Relaxed structures from a DFT study of the aqueous cleavage of the Si-Ge bond of Si(SiH3)2(OH)-GeH3 (a cluster model of SiGe) by HF2⁻; 3 further explicit waters

They can include metastable forms and fragments. Learned potentials proposed many of the starting structures.

The reactants' complex (2 F, 1 Ge, 17 H, 4 O and 3 Si atoms, charge -1, singlet), relaxed in B3LYP-D4 in a continuum of water:
27
pbc="F F F"
O -0.55 0.646 0.709
Si 0.65 -0.224 1.48
Si -0.419 -1.738 2.919
Si 2.071 1.192 2.711
Ge 1.979 -1.436 -0.111
F -2.369 2.574 -2.485
F -2.576 0.349 -3.045
O 0.048 -0.178 -3.205
O 0.137 1.989 -1.464
O -2.607 -0.819 -0.574
H -0.279 1.2 -0.084
H -1.259 -2.7 2.157
H 0.61 -2.502 3.675
H -1.289 -1.027 3.895
H 1.319 1.949 3.749
H 3.12 0.383 3.388
H 2.742 2.175 1.818
H 2.973 -2.372 0.611
H 1.088 -2.302 -1.031
H 2.792 -0.48 -1.01
H -2.49 1.546 -2.757
H -0.936 -0.085 -3.201
H 0.224 -1.002 -2.725
H 0.265 1.226 -2.078
H -0.709 2.377 -1.771
H -2.624 -0.422 -1.471
H -1.91 -0.317 -0.102

The products' complex (2 F, 1 Ge, 17 H, 4 O and 3 Si atoms, charge -1, singlet), relaxed in B3LYP-D4 in a continuum of water:
27
pbc="F F F"
O 0.633 -0.991 -0.208
Si -0.849 -0.744 -0.966
Si -1.131 -1.56 -3.16
Si -2.543 0.506 0.1
Ge 0.565 0.786 2.993
F -0.234 0.781 -1.759
F -1.478 -2.199 -0.233
O 2.811 0.723 -0.427
O 1.017 2.83 -0.581
O 1.326 -2.834 1.662
H -0.174 -0.55 3.174
H -1.581 -2.98 -3.258
H -2.14 -0.75 -3.905
H 0.136 -1.46 -3.945
H -2.779 0.076 1.509
H -3.838 0.289 -0.614
H -2.326 1.981 0.123
H 0.571 1.548 4.333
H 2.013 0.526 2.55
H -0.16 1.633 1.936
H 1.048 -2.17 0.981
H 1.361 -0.348 -0.372
H 3.254 0.665 -1.287
H 0.65 2.938 0.31
H 0.445 2.147 -1.002
H 1.097 -2.415 2.505
H 2.309 1.572 -0.459

An intermediate (2 F, 1 Ge, 17 H, 4 O and 3 Si atoms, charge -1, singlet), relaxed in B3LYP-D4 in a continuum of water:
27
pbc="F F F"
O -0.35 0.702 0.029
Si -0.069 -0.594 1.385
Si -2.384 -0.764 1.749
Si 1.31 0.819 2.662
Ge 0.939 -2.113 -0.18
F 0.116 -1.819 2.723
F -1.55 2.671 0.65
O 0.705 0.627 -3.667
O -1.495 -0.222 -2.258
O 1.859 1.596 -1.368
H -1.146 0.1 -1.385
H -3.238 -0.026 0.777
H -2.747 -0.27 3.11
H -2.805 -2.194 1.699
H 2.587 0.138 3.024
H 1.674 2.1 1.99
H 0.651 1.18 3.951
H -0.133 -2.825 -1.048
H 1.894 -1.424 -1.186
H 1.753 -3.24 0.503
H -1.024 1.808 0.375
H 1.526 1.274 -2.242
H 0.428 1.318 -4.287
H -1.458 -1.189 -2.19
H -0.132 0.306 -3.245
H 0.479 1.022 -0.406
H 2.61 1.018 -1.162

An intermediate (2 F, 1 Ge, 17 H, 4 O and 3 Si atoms, charge -1, singlet), relaxed in B3LYP-D4 in a continuum of water:
27
pbc="F F F"
O -0.459 1.015 1.106
Si -0.531 1.848 -0.328
Si 1.472 1.922 -1.543
Si -2.519 1.414 -1.485
Ge -0.163 -1.143 -1.666
F -0.717 3.423 0.199
F -0.22 -2.674 2.841
O 1.917 0.57 2.171
O 2.051 -2.03 1.388
O -1.713 -1.319 1.531
H 0.446 0.889 1.523
H 2.46 0.905 -1.099
H 2.137 3.254 -1.389
H 1.193 1.745 -2.992
H -2.239 1.319 -2.941
H -3.199 0.176 -1.029
H -3.493 2.534 -1.299
H 1.135 -1.951 -1.175
H -1.21 -2.181 -1.022
H -0.192 -1.81 -3.119
H -0.872 -2.091 2.289
H 2.065 -0.365 1.869
H 2.625 1.089 1.758
H 1.727 -2.037 0.465
H 1.293 -2.362 1.914
H -1.714 -1.712 0.634
H -1.282 -0.429 1.398
